Relaxed structures from a DFT study of these cases:
- methoxo(methyl)bis(methylcyclopentadienyl)hafnium adsorbed on a full inhibitor layer of 3-hexyne (bound by hexyne → C6H9* + ½ H2; 2.7 per nm²) on bare Cu(111)
- the reaction Hf(MeCp)2Me(OMe) → Hf(MeCp)2(OMe)* + Me* (Hf(MeCp)2Me(OMe) = methoxo(methyl)bis(methylcyclopentadienyl)hafnium) at a full inhibitor layer of 3-hexyne (bound by hexyne → C6H9* + ½ H2; 2.7 per nm²) on bare Cu(111)
- methoxo(methyl)bis(methylcyclopentadienyl)hafnium adsorbed on a full inhibitor layer of 3-hexyne (bound by hexyne → C6H9* + ½ H2; 2.7 per nm²), less one molecule per cell, on bare Cu(111)

They can include metastable forms and reference structures, such as a clean host or a free molecule. Learned potentials proposed many of the starting structures, and made any amorphous part.

A slab (C24Cu108H36), relaxed in r2SCAN+rVV10 with the first 54 atoms held:
168
Lattice="13.0813 0 0 -6.5407 11.3288 0 0 0 25" pbc="T T F"
Cu 2.907 0 6
Cu 7.267 0 6
Cu 11.628 0 6
Cu 0.727 1.259 6
Cu 5.087 1.259 6
Cu 9.448 1.259 6
Cu -1.454 2.518 6
Cu 2.907 2.518 6
Cu 7.267 2.518 6
Cu 0.727 3.776 6
Cu 5.087 3.776 6
Cu 9.448 3.776 6
Cu -1.454 5.035 6
Cu 2.907 5.035 6
Cu 7.267 5.035 6
Cu -3.634 6.294 6
Cu 0.727 6.294 6
Cu 5.087 6.294 6
Cu -1.454 7.553 6
Cu 2.907 7.553 6
Cu 7.267 7.553 6
Cu -3.634 8.811 6
Cu 0.727 8.811 6
Cu 5.087 8.811 6
Cu -5.814 10.07 6
Cu -1.453 10.07 6
Cu 2.907 10.07 6
Cu 1.454 0 8.056
Cu 5.814 0 8.056
Cu 10.174 0 8.056
Cu -0.727 1.259 8.056
Cu 3.634 1.259 8.056
Cu 7.994 1.259 8.056
Cu 1.454 2.518 8.056
Cu 5.814 2.518 8.056
Cu 10.174 2.518 8.056
Cu -0.727 3.776 8.056
Cu 3.634 3.776 8.056
Cu 7.994 3.776 8.056
Cu -2.907 5.035 8.056
Cu 1.454 5.035 8.056
Cu 5.814 5.035 8.056
Cu -0.727 6.294 8.056
Cu 3.634 6.294 8.056
Cu 7.994 6.294 8.056
Cu -2.907 7.553 8.056
Cu 1.454 7.553 8.056
Cu 5.814 7.553 8.056
Cu -5.087 8.811 8.056
Cu -0.727 8.811 8.056
Cu 3.634 8.811 8.056
Cu -2.907 10.07 8.056
Cu 1.454 10.07 8.056
Cu 5.814 10.07 8.056
Cu 8.709 0.015 10.12
Cu 2.147 1.235 10.106
Cu 10.904 1.239 10.111
Cu 6.54 1.262 10.085
Cu 0.002 2.519 10.102
Cu 4.368 2.478 10.091
Cu 8.74 2.493 10.106
Cu -2.163 3.764 10.119
Cu 2.169 3.751 10.074
Cu 6.537 3.803 10.09
Cu -0.004 5.031 10.133
Cu 4.318 5.025 10.121
Cu 8.699 5.037 10.092
Cu -2.168 6.27 10.098
Cu 2.155 6.276 10.079
Cu 6.516 6.299 10.099
Cu 4.361 7.532 10.108
Cu 8.709 7.541 10.092
Cu -2.169 8.833 10.101
Cu 2.15 8.813 10.081
Cu 6.53 8.769 10.14
Cu 4.39 10.044 10.128
Cu -4.361 10.054 10.072
Cu -0.007 10.077 10.138
Cu -2.184 11.317 10.088
Cu 6.527 11.302 10.084
Cu 0.016 7.557 10.159
Cu 2.859 7.547 12.043
Cu 2.932 10.05 12.041
Cu 2.922 2.451 12.087
Cu -1.436 2.568 12.146
Cu 7.274 2.584 12.071
Cu 5.054 3.7 12.089
Cu 9.432 3.825 12.078
Cu -3.607 6.292 12.105
Cu -1.489 7.59 12.089
Cu -3.638 8.8 12.118
Cu -5.771 10.022 12.088
Cu -3.69 11.312 12.115
Cu 7.344 0.124 12.183
Cu 0.683 1.211 12.171
Cu 5.091 1.205 12.167
Cu 9.502 1.279 12.23
Cu 0.771 3.691 12.155
Cu -1.451 5.044 12.242
Cu 2.811 5.005 12.161
Cu 7.235 5.07 12.181
Cu 4.973 6.156 12.187
Cu 0.71 6.41 12.249
Cu 7.365 7.531 12.232
Cu 5.069 8.731 12.246
Cu -1.567 10.071 12.23
Cu 5.126 11.2 12.206
Cu 0.726 8.892 12.268
C 11.01 1.199 13.742
C -0.73 1.284 13.698
C 1.407 5.016 13.7
C 6.493 6.296 13.682
C 5.607 7.319 13.734
C -0.73 11.308 13.713
C 0.062 5.033 13.754
C 0.206 10.334 13.768
C 9.753 1.168 14.335
C -1.176 4.788 14.334
C 4.982 8.373 14.371
C 0.852 9.293 14.403
H 3.903 8.303 14.494
H 1.938 9.344 14.463
H 9.375 0.186 14.618
H 9.474 3.283 14.619
H -1.351 3.747 14.598
H -2.044 6.752 14.602
H 7.555 4.73 14.708
H 5.546 1.824 14.761
H 0.868 2.123 14.825
H 3.02 4.185 14.82
C 5.369 0.758 14.947
H 0.723 0.403 14.983
H 4.278 0.662 15.01
C 0.131 1.324 14.957
H 8.055 2.31 15.003
C 2.27 4.972 14.958
C 6.883 5.555 14.955
H 2.844 5.907 14.992
H 6.754 9.406 15.01
C 9.145 2.338 15.06
C -2.017 5.778 15.091
H 5.263 10.349 15.142
H -3.045 5.419 15.163
H 0.447 7.324 15.173
H -0.908 8.452 15.279
C 5.692 9.355 15.258
H 5.979 5.103 15.381
C 0.175 8.363 15.363
H 8.351 7.051 15.503
C 7.546 6.481 15.972
H 9.433 2.332 16.12
H -1.633 5.914 16.112
H 7.106 0.367 16.196
C 6.016 0.337 16.26
C -0.618 1.512 16.272
H -1.141 2.47 16.301
H 0.942 3.839 16.253
C 1.521 4.764 16.268
H 5.595 9.073 16.314
H 11.723 0.727 16.433
H 6.829 7.192 16.381
H 0.463 8.602 16.394
H 0.829 5.582 16.471
H -0.814 10.651 16.535
H 7.968 5.906 16.799
H 5.705 1.006 17.065
H 0.084 1.49 17.109
H 2.227 4.706 17.099

A slab (C38Cu108H56HfO, net moment 1 μB), relaxed in r2SCAN+rVV10 with the first 54 atoms held:
204
Lattice="13.0813 0 0 -6.5407 11.3288 0 0 0 30" pbc="T T F"
Cu 2.907 0 6
Cu 7.267 0 6
Cu 11.628 0 6
Cu 0.727 1.259 6
Cu 5.087 1.259 6
Cu 9.448 1.259 6
Cu -1.454 2.518 6
Cu 2.907 2.518 6
Cu 7.267 2.518 6
Cu 0.727 3.776 6
Cu 5.087 3.776 6
Cu 9.448 3.776 6
Cu -1.454 5.035 6
Cu 2.907 5.035 6
Cu 7.267 5.035 6
Cu -3.634 6.294 6
Cu 0.727 6.294 6
Cu 5.087 6.294 6
Cu -1.454 7.553 6
Cu 2.907 7.553 6
Cu 7.267 7.553 6
Cu -3.634 8.811 6
Cu 0.727 8.811 6
Cu 5.087 8.811 6
Cu -5.814 10.07 6
Cu -1.453 10.07 6
Cu 2.907 10.07 6
Cu 1.454 0 8.056
Cu 5.814 0 8.056
Cu 10.174 0 8.056
Cu -0.727 1.259 8.056
Cu 3.634 1.259 8.056
Cu 7.994 1.259 8.056
Cu 1.454 2.518 8.056
Cu 5.814 2.518 8.056
Cu 10.174 2.518 8.056
Cu -0.727 3.776 8.056
Cu 3.634 3.776 8.056
Cu 7.994 3.776 8.056
Cu -2.907 5.035 8.056
Cu 1.454 5.035 8.056
Cu 5.814 5.035 8.056
Cu -0.727 6.294 8.056
Cu 3.634 6.294 8.056
Cu 7.994 6.294 8.056
Cu -2.907 7.553 8.056
Cu 1.454 7.553 8.056
Cu 5.814 7.553 8.056
Cu -5.087 8.811 8.056
Cu -0.727 8.811 8.056
Cu 3.634 8.811 8.056
Cu -2.907 10.07 8.056
Cu 1.454 10.07 8.056
Cu 5.814 10.07 8.056
Cu 8.712 0.018 10.111
Cu 2.147 1.22 10.134
Cu 10.908 1.24 10.108
Cu 6.539 1.266 10.077
Cu 0.002 2.52 10.101
Cu 4.364 2.481 10.09
Cu 8.739 2.496 10.1
Cu -2.164 3.765 10.121
Cu 2.167 3.752 10.072
Cu 6.532 3.804 10.094
Cu -0.005 5.032 10.136
Cu 4.318 5.026 10.124
Cu 8.698 5.039 10.086
Cu -2.167 6.27 10.093
Cu 2.157 6.273 10.078
Cu 6.517 6.295 10.09
Cu 4.365 7.532 10.101
Cu -4.362 7.557 10.102
Cu -2.178 8.834 10.109
Cu 2.154 8.812 10.077
Cu 4.388 10.045 10.124
Cu -4.366 10.055 10.071
Cu -0.003 10.076 10.119
Cu -2.201 11.317 10.098
Cu 6.535 11.291 10.108
Cu 0.022 7.555 10.15
Cu 6.534 8.78 10.163
Cu 2.858 7.546 12.032
Cu 2.925 10.056 12.035
Cu 2.918 2.452 12.087
Cu -1.447 2.576 12.148
Cu 7.273 2.586 12.07
Cu 5.054 3.703 12.092
Cu 9.428 3.833 12.079
Cu -3.599 6.287 12.095
Cu -1.476 7.58 12.074
Cu -5.77 10.011 12.14
Cu 7.347 0.128 12.159
Cu 0.651 1.238 12.178
Cu 5.09 1.215 12.152
Cu 9.492 1.29 12.214
Cu 0.771 3.697 12.156
Cu -1.446 5.045 12.247
Cu 2.818 5.004 12.165
Cu 7.236 5.059 12.186
Cu 4.991 6.158 12.183
Cu 7.349 7.484 12.181
Cu -3.63 8.806 12.159
Cu -1.506 10.077 12.183
Cu 5.118 11.196 12.212
Cu -3.693 11.3 12.171
Cu 0.717 6.408 12.253
Cu 5.049 8.737 12.252
Cu 0.732 8.887 12.262
C 5.832 0.035 13.693
C 10.961 1.18 13.723
C 12.306 1.277 13.707
C 1.413 5.011 13.707
C 6.482 6.44 13.709
C 0.173 10.343 13.745
C 0.067 5.033 13.755
C 5.463 7.328 13.77
C -4.256 9.977 13.857
C 9.702 1.183 14.317
C -1.17 4.78 14.336
H 3.615 8.15 14.338
H -3.7 9.131 14.291
H -5.278 9.906 14.25
H -3.817 10.886 14.294
C 4.695 8.294 14.381
C 0.83 9.307 14.382
H 1.913 9.386 14.467
H 9.285 0.211 14.579
H 9.486 3.3 14.642
H -1.337 3.737 14.599
H -2.032 6.74 14.628
H 7.587 4.86 14.676
H 5.818 1.876 14.769
H 3.01 4.156 14.831
C 5.465 0.851 14.929
H 0.812 2.075 14.887
H 4.373 0.944 14.95
C 0.039 1.304 14.996
H 8.043 2.361 15.021
C 2.27 4.954 14.967
C 6.904 5.67 14.952
H 2.858 5.879 15.005
H 0.593 0.364 15.064
C 9.134 2.357 15.069
C -2.011 5.759 15.106
H -3.04 5.403 15.17
H 0.445 7.337 15.169
H -0.929 8.447 15.231
C 0.154 8.375 15.34
H 4.707 10.248 15.271
H 6.02 5.198 15.397
C 5.174 9.273 15.414
H 6.254 9.408 15.376
H 8.411 7.127 15.504
C 7.582 6.585 15.97
H 9.429 2.325 16.127
H -1.631 5.877 16.131
H 7.069 0.202 16.244
C 5.981 0.312 16.256
C -0.745 1.518 16.286
H -1.237 2.493 16.302
H 0.954 3.82 16.279
C 1.516 4.756 16.277
H 11.567 0.755 16.418
H 6.879 7.32 16.367
H 0.413 8.633 16.373
H 4.918 8.928 16.424
H 0.808 5.566 16.461
H -4.682 9.606 16.548
H -0.997 10.665 16.483
H 3.011 0.698 16.652
H 7.982 6.001 16.803
H 5.712 0.986 17.073
H -0.069 1.461 17.141
H 2.219 4.727 17.111
C 2.397 0.256 17.423
H -1.853 7.943 17.391
C -4.766 10.309 17.364
C -2.112 8.093 18.429
H -4.234 7.417 18.519
H 0.312 9.703 18.515
H 3.368 2.558 18.573
C -5.483 10.123 18.562
C 2.066 0.862 18.657
H 7.035 9.243 18.834
H 1.688 2.95 18.951
C -3.36 7.779 19.036
H 0.818 8.077 18.971
C 2.485 2.219 19.117
Hf -3.047 10.225 19.186
C 0.205 8.928 19.279
H 6.729 0.871 19.419
C -5.276 11.263 19.386
C -1.221 8.52 19.458
O 4.806 0.217 19.689
C 5.924 0.888 20.163
H 2.726 2.222 20.181
H 0.617 9.32 20.209
H 0.819 0.111 20.353
H 5.687 1.936 20.381
C -3.272 8.087 20.413
C -1.943 8.526 20.667
H 6.306 0.428 21.083
H -4.051 7.963 21.149
H -1.557 8.854 21.622

A slab (C32Cu108H47HfO), relaxed in r2SCAN+rVV10 with the first 54 atoms held:
189
Lattice="13.0813 0 0 -6.5407 11.3288 0 0 0 27.5" pbc="T T F"
Cu 2.907 0 6
Cu 7.267 0 6
Cu 11.628 0 6
Cu 0.727 1.259 6
Cu 5.087 1.259 6
Cu 9.448 1.259 6
Cu -1.454 2.518 6
Cu 2.907 2.518 6
Cu 7.267 2.518 6
Cu 0.727 3.776 6
Cu 5.087 3.776 6
Cu 9.448 3.776 6
Cu -1.454 5.035 6
Cu 2.907 5.035 6
Cu 7.267 5.035 6
Cu -3.634 6.294 6
Cu 0.727 6.294 6
Cu 5.087 6.294 6
Cu -1.454 7.553 6
Cu 2.907 7.553 6
Cu 7.267 7.553 6
Cu -3.634 8.811 6
Cu 0.727 8.811 6
Cu 5.087 8.811 6
Cu -5.814 10.07 6
Cu -1.453 10.07 6
Cu 2.907 10.07 6
Cu 1.454 0 8.055
Cu 5.814 0 8.055
Cu 10.174 0 8.055
Cu -0.727 1.259 8.055
Cu 3.634 1.259 8.055
Cu 7.994 1.259 8.055
Cu 1.454 2.518 8.055
Cu 5.814 2.518 8.055
Cu 10.174 2.518 8.055
Cu -0.727 3.776 8.055
Cu 3.634 3.776 8.055
Cu 7.994 3.776 8.055
Cu -2.907 5.035 8.055
Cu 1.454 5.035 8.055
Cu 5.814 5.035 8.055
Cu -0.727 6.294 8.055
Cu 3.634 6.294 8.055
Cu 7.994 6.294 8.055
Cu -2.907 7.553 8.055
Cu 1.454 7.553 8.055
Cu 5.814 7.553 8.055
Cu -5.087 8.811 8.055
Cu -0.727 8.811 8.055
Cu 3.634 8.811 8.055
Cu -2.907 10.07 8.055
Cu 1.454 10.07 8.055
Cu 5.814 10.07 8.055
Cu 2.185 1.227 10.104
Cu 10.889 1.234 10.079
Cu 6.525 1.25 10.128
Cu 0.006 2.514 10.12
Cu 4.358 2.5 10.094
Cu 8.721 2.505 10.082
Cu -2.172 3.776 10.111
Cu 2.155 3.757 10.088
Cu 6.53 3.795 10.095
Cu -0.006 5.019 10.147
Cu 4.316 5.042 10.123
Cu 8.696 5.027 10.099
Cu -2.176 6.26 10.094
Cu 2.169 6.285 10.079
Cu 6.517 6.294 10.099
Cu 0.005 7.528 10.095
Cu 4.371 7.546 10.13
Cu 8.714 7.542 10.083
Cu -2.174 8.816 10.079
Cu 2.178 8.815 10.072
Cu 6.535 8.782 10.132
Cu 4.373 10.034 10.128
Cu -4.351 10.07 10.1
Cu -0.02 10.087 10.118
Cu -2.17 11.325 10.106
Cu 2.144 11.324 10.12
Cu 6.526 11.308 10.082
Cu 0.739 1.187 12.114
Cu 9.436 1.262 12.117
Cu 2.887 2.496 12.096
Cu 11.609 2.456 12.087
Cu 7.273 2.581 12.088
Cu 5.05 3.782 12.093
Cu 9.422 3.772 12.102
Cu -3.6 6.267 12.105
Cu -1.459 7.546 12.067
Cu 2.882 7.578 12.082
Cu -3.624 8.779 12.102
Cu 0.738 8.815 12.078
Cu -5.774 10.074 12.101
Cu 2.9 10.073 12.111
Cu 5.096 11.295 12.129
Cu 5.077 1.362 12.211
Cu 2.792 5.004 12.172
Cu 7.228 5.08 12.188
Cu 4.959 6.216 12.216
Cu 0.738 6.385 12.182
Cu 7.382 7.547 12.18
Cu -1.486 9.975 12.199
Cu -3.579 11.31 12.206
Cu 7.276 0.007 12.252
Cu 0.7 3.634 12.26
Cu -1.475 5.009 12.25
Cu 5.099 8.81 12.279
C 5.751 0.12 13.723
C 1.361 5.076 13.68
C 6.581 6.367 13.662
C 5.627 7.349 13.715
C -2.136 11.321 13.687
C 0.019 4.937 13.757
H 10.787 2.157 14.319
C 6.973 0.019 14.367
C -1.215 5.09 14.369
C 5.199 8.448 14.437
H 11.723 0.673 14.544
H 7.493 0.944 14.598
H -1.757 4.186 14.636
H 4.132 8.588 14.59
H 9.948 0.642 14.666
H 3.268 4.995 14.676
H 7.918 5.069 14.741
H -1.132 7.227 14.654
H 0.439 9.216 14.684
H -3.981 11.22 14.8
C 10.847 1.227 14.905
C 2.218 5.156 14.936
H 2.287 7.316 14.91
H 7.13 9.273 14.909
C 3.619 0.087 14.991
H 3.442 2.239 14.968
H 5.604 4.12 15.004
C 7.061 5.715 14.953
H -2.709 6.514 14.997
C -1.631 6.351 15.081
H 0.223 2.651 15.233
H 1.912 10.034 15.222
C 0.825 10.126 15.153
H 8.579 2.749 15.311
C 6.124 9.215 15.336
H 5.749 10.223 15.505
C 3.786 1.453 15.648
H 1.929 4.351 15.621
C 2.066 6.511 15.619
H 7.423 6.517 15.611
C 5.978 4.911 15.663
H -2.562 10.621 15.657
H 4.836 1.65 15.881
H 5.136 5.551 15.937
H 1.047 6.661 15.981
H -1.375 6.306 16.149
H 0.422 10.172 16.175
C 0.124 2.432 16.288
H 6.2 8.73 16.319
H 0.661 0.272 16.376
C 8.812 2.738 16.367
H 2.752 6.597 16.466
H 3.202 1.521 16.568
H 6.373 4.445 16.568
H 9.983 4.613 16.615
C 0.362 1.172 16.893
C 9.562 3.72 17.05
H 7.883 0.845 17.083
Hf 10.955 1.623 17.124
H 3.654 9.213 17.071
H -0.536 4.366 17.162
C 8.443 1.743 17.302
C -0.277 3.327 17.299
O 4.213 11.097 17.642
C 3.48 9.941 17.874
H 2.399 10.137 17.914
C 0.12 1.278 18.278
C 9.647 3.329 18.41
C -0.309 2.607 18.526
C 8.951 2.108 18.575
H 3.78 9.475 18.821
H 6.594 10.546 18.836
H 10.147 3.874 19.197
C 0.274 0.186 19.283
H -0.561 3.011 19.496
H 1.297 0.157 19.668
H 8.733 0.293 19.709
C 8.757 1.372 19.861
H 12.685 0.326 20.133
H 7.813 1.661 20.33
H 9.557 1.596 20.569

A slab (C32Cu108H47HfO), relaxed in r2SCAN+rVV10 with the first 54 atoms held:
189
Lattice="13.0813 0 0 -6.5407 11.3288 0 0 0 27.5" pbc="T T F"
Cu 2.907 0 6
Cu 7.267 0 6
Cu 11.628 0 6
Cu 0.727 1.259 6
Cu 5.087 1.259 6
Cu 9.448 1.259 6
Cu -1.454 2.518 6
Cu 2.907 2.518 6
Cu 7.267 2.518 6
Cu 0.727 3.776 6
Cu 5.087 3.776 6
Cu 9.448 3.776 6
Cu -1.454 5.035 6
Cu 2.907 5.035 6
Cu 7.267 5.035 6
Cu -3.634 6.294 6
Cu 0.727 6.294 6
Cu 5.087 6.294 6
Cu -1.454 7.553 6
Cu 2.907 7.553 6
Cu 7.267 7.553 6
Cu -3.634 8.811 6
Cu 0.727 8.811 6
Cu 5.087 8.811 6
Cu -5.814 10.07 6
Cu -1.453 10.07 6
Cu 2.907 10.07 6
Cu 1.454 0 8.055
Cu 5.814 0 8.055
Cu 10.174 0 8.055
Cu -0.727 1.259 8.055
Cu 3.634 1.259 8.055
Cu 7.994 1.259 8.055
Cu 1.454 2.518 8.055
Cu 5.814 2.518 8.055
Cu 10.174 2.518 8.055
Cu -0.727 3.776 8.055
Cu 3.634 3.776 8.055
Cu 7.994 3.776 8.055
Cu -2.907 5.035 8.055
Cu 1.454 5.035 8.055
Cu 5.814 5.035 8.055
Cu -0.727 6.294 8.055
Cu 3.634 6.294 8.055
Cu 7.994 6.294 8.055
Cu -2.907 7.553 8.055
Cu 1.454 7.553 8.055
Cu 5.814 7.553 8.055
Cu -5.087 8.811 8.055
Cu -0.727 8.811 8.055
Cu 3.634 8.811 8.055
Cu -2.907 10.07 8.055
Cu 1.454 10.07 8.055
Cu 5.814 10.07 8.055
Cu 2.191 1.224 10.114
Cu 6.528 1.245 10.115
Cu 10.889 1.233 10.086
Cu -0.014 2.487 10.077
Cu 4.358 2.506 10.092
Cu 8.713 2.495 10.077
Cu 10.888 3.749 10.069
Cu 2.169 3.754 10.061
Cu 6.53 3.8 10.093
Cu 0.004 5.026 10.106
Cu 8.695 5.027 10.099
Cu 4.35 5.056 10.097
Cu -2.174 6.288 10.093
Cu 2.169 6.284 10.091
Cu 6.511 6.306 10.104
Cu 0.001 7.541 10.134
Cu 8.713 7.545 10.085
Cu -2.148 8.79 10.126
Cu 2.171 8.81 10.097
Cu 6.535 8.788 10.121
Cu 4.371 10.033 10.12
Cu -4.339 10.068 10.093
Cu -2.165 11.317 10.096
Cu 2.145 11.319 10.117
Cu 6.532 11.307 10.082
Cu 4.334 7.553 10.187
Cu 0 10.058 10.182
Cu 0.735 1.221 12.122
Cu 9.455 1.267 12.119
Cu 2.871 2.52 12.117
Cu 11.623 2.468 12.116
Cu 7.284 2.594 12.071
Cu 0.718 3.684 12.097
Cu 5.064 3.806 12.095
Cu 9.419 3.767 12.098
Cu -1.482 4.944 12.064
Cu 2.868 4.959 12.091
Cu -3.612 6.265 12.096
Cu -3.628 8.792 12.097
Cu -5.768 10.097 12.088
Cu 2.921 10.097 12.111
Cu 5.097 11.319 12.129
Cu 5.069 1.393 12.169
Cu 7.224 5.096 12.197
Cu 0.714 6.129 12.188
Cu -1.471 7.495 12.23
Cu 2.789 7.535 12.193
Cu 7.378 7.561 12.172
Cu 0.749 8.853 12.218
Cu -1.495 10.024 12.204
Cu -3.574 11.322 12.215
Cu 7.291 0.041 12.266
Cu 4.951 6.249 12.257
Cu 5.099 8.827 12.259
C 4.453 0.087 13.697
C 5.791 0.282 13.735
C 6.578 6.369 13.684
C 5.715 7.428 13.718
C 1.298 7.455 13.724
C -0.041 7.304 13.756
H -1.397 2.776 14.208
C -1.292 7.173 14.334
C 7.006 0.324 14.387
C 5.376 8.59 14.391
H 7.496 1.293 14.47
H -1.669 6.163 14.451
H 10.573 4.1 14.62
H -0.735 4.375 14.58
H 4.329 8.784 14.601
H 2.581 0.31 14.748
H 6.075 3.803 14.722
C -1.527 3.67 14.847
H 2.955 6.627 14.793
H 7.381 9.298 14.76
H 10.097 1.036 14.872
H 8.026 5.348 14.899
H -1.632 9.208 14.926
C 3.648 0.304 14.979
C 7.008 5.738 15.005
C 2.111 7.294 15.002
H 0.495 1.065 15.131
H 3.837 2.455 15.071
H -3.036 8.156 15.107
H 0.465 9.633 15.129
C -1.948 8.206 15.2
H 2.551 8.269 15.233
C 6.373 9.397 15.174
H 6.105 10.456 15.159
H 1.268 3.599 15.274
H 2.004 10.483 15.32
C 0.92 10.596 15.35
C 6.076 4.617 15.454
H 5.047 4.975 15.545
H -2.727 10.77 15.635
C 4.033 1.585 15.707
H 8.747 3.158 15.809
H 7.034 6.524 15.77
C 9.982 1.304 15.917
C 0.633 1.621 16.049
H 5.096 1.588 15.961
H 0.799 5.87 15.99
C 1.03 2.975 16.123
C 1.33 6.799 16.211
H 6.402 9.07 16.223
H -1.692 8.036 16.255
C 9.267 2.428 16.413
H 6.388 4.211 16.42
H 0.654 10.885 16.375
H 0.588 7.533 16.533
H 3.452 1.696 16.624
Hf -1.358 2.846 16.936
C 10.521 0.619 17.017
H 2.009 6.618 17.048
H 4.566 11.043 16.971
C 0.446 1.154 17.371
C 1.064 3.346 17.482
H 0.157 0.155 17.661
C 9.358 2.439 17.82
H 1.309 4.325 17.866
O -1.64 4.487 17.919
C 10.179 1.342 18.194
H -1.531 6.51 18.199
C 0.686 2.226 18.268
H 8.672 4.415 18.27
C 8.725 3.43 18.736
C -1.27 5.572 18.701
H -0.189 5.588 18.895
H 7.707 3.122 18.993
H 10.438 1.07 19.208
H 9.288 3.528 19.665
H -1.791 5.551 19.666
C 0.624 2.172 19.761
H -0.008 1.351 20.103
H 1.62 2.019 20.186
H 0.23 3.1 20.18

A slab (C32Cu108H47HfO), relaxed in r2SCAN+rVV10 with the first 54 atoms held:
189
Lattice="13.0813 0 0 -6.5407 11.3288 0 0 0 27.5" pbc="T T F"
Cu 2.907 0 6
Cu 7.267 0 6
Cu 11.628 0 6
Cu 0.727 1.259 6
Cu 5.087 1.259 6
Cu 9.448 1.259 6
Cu -1.454 2.518 6
Cu 2.907 2.518 6
Cu 7.267 2.518 6
Cu 0.727 3.776 6
Cu 5.087 3.776 6
Cu 9.448 3.776 6
Cu -1.454 5.035 6
Cu 2.907 5.035 6
Cu 7.267 5.035 6
Cu -3.634 6.294 6
Cu 0.727 6.294 6
Cu 5.087 6.294 6
Cu -1.454 7.553 6
Cu 2.907 7.553 6
Cu 7.267 7.553 6
Cu -3.634 8.811 6
Cu 0.727 8.811 6
Cu 5.087 8.811 6
Cu -5.814 10.07 6
Cu -1.453 10.07 6
Cu 2.907 10.07 6
Cu 1.454 0 8.055
Cu 5.814 0 8.055
Cu 10.174 0 8.055
Cu -0.727 1.259 8.055
Cu 3.634 1.259 8.055
Cu 7.994 1.259 8.055
Cu 1.454 2.518 8.055
Cu 5.814 2.518 8.055
Cu 10.174 2.518 8.055
Cu -0.727 3.776 8.055
Cu 3.634 3.776 8.055
Cu 7.994 3.776 8.055
Cu -2.907 5.035 8.055
Cu 1.454 5.035 8.055
Cu 5.814 5.035 8.055
Cu -0.727 6.294 8.055
Cu 3.634 6.294 8.055
Cu 7.994 6.294 8.055
Cu -2.907 7.553 8.055
Cu 1.454 7.553 8.055
Cu 5.814 7.553 8.055
Cu -5.087 8.811 8.055
Cu -0.727 8.811 8.055
Cu 3.634 8.811 8.055
Cu -2.907 10.07 8.055
Cu 1.454 10.07 8.055
Cu 5.814 10.07 8.055
Cu 2.185 1.225 10.104
Cu 6.524 1.249 10.133
Cu 10.888 1.233 10.08
Cu 0.006 2.513 10.119
Cu 4.359 2.497 10.097
Cu 8.72 2.505 10.082
Cu -2.173 3.776 10.111
Cu 2.155 3.757 10.085
Cu 6.53 3.795 10.096
Cu -0.006 5.018 10.147
Cu 4.317 5.04 10.122
Cu 8.697 5.026 10.1
Cu -2.175 6.259 10.095
Cu 2.17 6.285 10.077
Cu 6.518 6.294 10.099
Cu 0.005 7.528 10.094
Cu 4.371 7.545 10.129
Cu 8.715 7.541 10.082
Cu -2.174 8.814 10.077
Cu 2.179 8.815 10.072
Cu 6.534 8.782 10.134
Cu 4.372 10.033 10.129
Cu -4.351 10.068 10.098
Cu -0.018 10.087 10.119
Cu -2.169 11.325 10.106
Cu 2.143 11.323 10.122
Cu 6.525 11.307 10.081
Cu 0.738 1.186 12.111
Cu 9.434 1.262 12.118
Cu 2.886 2.497 12.093
Cu 11.608 2.454 12.085
Cu 7.272 2.581 12.091
Cu 5.05 3.778 12.094
Cu 9.422 3.77 12.104
Cu -3.599 6.266 12.106
Cu -1.458 7.544 12.068
Cu 2.882 7.578 12.081
Cu -3.622 8.779 12.1
Cu 0.739 8.814 12.08
Cu -5.773 10.074 12.102
Cu 2.898 10.073 12.113
Cu 5.093 11.294 12.131
Cu 5.072 1.357 12.227
Cu 2.793 5.003 12.166
Cu 7.227 5.081 12.19
Cu 4.96 6.214 12.213
Cu 0.739 6.383 12.181
Cu 7.384 7.548 12.178
Cu -1.484 9.976 12.189
Cu -3.577 11.309 12.2
Cu 7.275 0.01 12.262
Cu 0.701 3.634 12.257
Cu -1.474 5.006 12.254
Cu 5.097 8.81 12.281
C 5.749 0.12 13.746
C 1.367 5.075 13.678
C 6.584 6.382 13.661
C 5.612 7.347 13.719
C -2.131 11.292 13.699
C 0.027 4.927 13.762
H 10.861 2.136 14.335
C 6.978 0.038 14.379
C -1.208 5.081 14.371
C 5.168 8.432 14.448
H 11.761 0.635 14.576
H 7.486 0.973 14.601
H -1.751 4.178 14.635
H 3.291 5.055 14.644
H 4.096 8.57 14.576
H 9.986 0.647 14.695
H 7.921 5.068 14.724
H -1.123 7.218 14.653
H 0.473 9.238 14.716
H 2.593 0.328 14.798
H -3.492 9.179 14.821
C 10.899 1.212 14.931
C 2.24 5.176 14.922
C 7.085 5.738 14.949
H 2.199 7.337 14.904
H 7.064 9.328 14.937
H -2.694 6.506 15.021
C -2.942 11.269 14.989
H 5.604 4.17 15.084
C -1.615 6.344 15.088
H 0.283 2.633 15.238
H 1.944 10.076 15.225
C 0.856 10.156 15.171
H 8.648 2.761 15.354
C 6.073 9.185 15.38
H 1.994 4.351 15.601
C 2.047 6.52 15.617
H 7.489 6.544 15.578
C -3.035 9.854 15.553
H 5.651 10.157 15.632
H 4.07 0.612 15.717
C 6.007 4.975 15.708
H -2.045 9.46 15.793
H 5.182 5.637 15.982
H 1.036 6.616 16.019
H -1.344 6.302 16.153
H 0.468 10.208 16.199
C 0.192 2.408 16.292
H 6.205 8.633 16.322
H 0.708 0.241 16.364
C 8.887 2.751 16.408
H 2.759 6.638 16.438
H -3.642 9.843 16.462
H 6.416 4.531 16.618
H 10.074 4.616 16.65
C 0.425 1.142 16.887
H 7.943 0.868 17.132
Hf 11.022 1.616 17.146
C 9.649 3.726 17.086
H 3.674 9.208 17.146
H -0.447 4.341 17.181
C 8.513 1.761 17.347
C -0.195 3.3 17.311
O 4.265 11.094 17.675
C 3.506 9.958 17.928
H 2.43 10.178 17.951
C 0.196 1.243 18.275
C 9.74 3.335 18.447
C -0.222 2.573 18.534
C 9.032 2.121 18.616
H 6.605 10.514 18.832
H 3.787 9.512 18.89
H 10.249 3.875 19.231
C 0.349 0.142 19.27
H -0.459 2.974 19.51
H 1.387 0.067 19.606
H 8.771 0.314 19.753
C 8.839 1.391 19.906
H 12.808 0.309 20.151
H 7.916 1.713 20.395
H 9.661 1.583 20.597
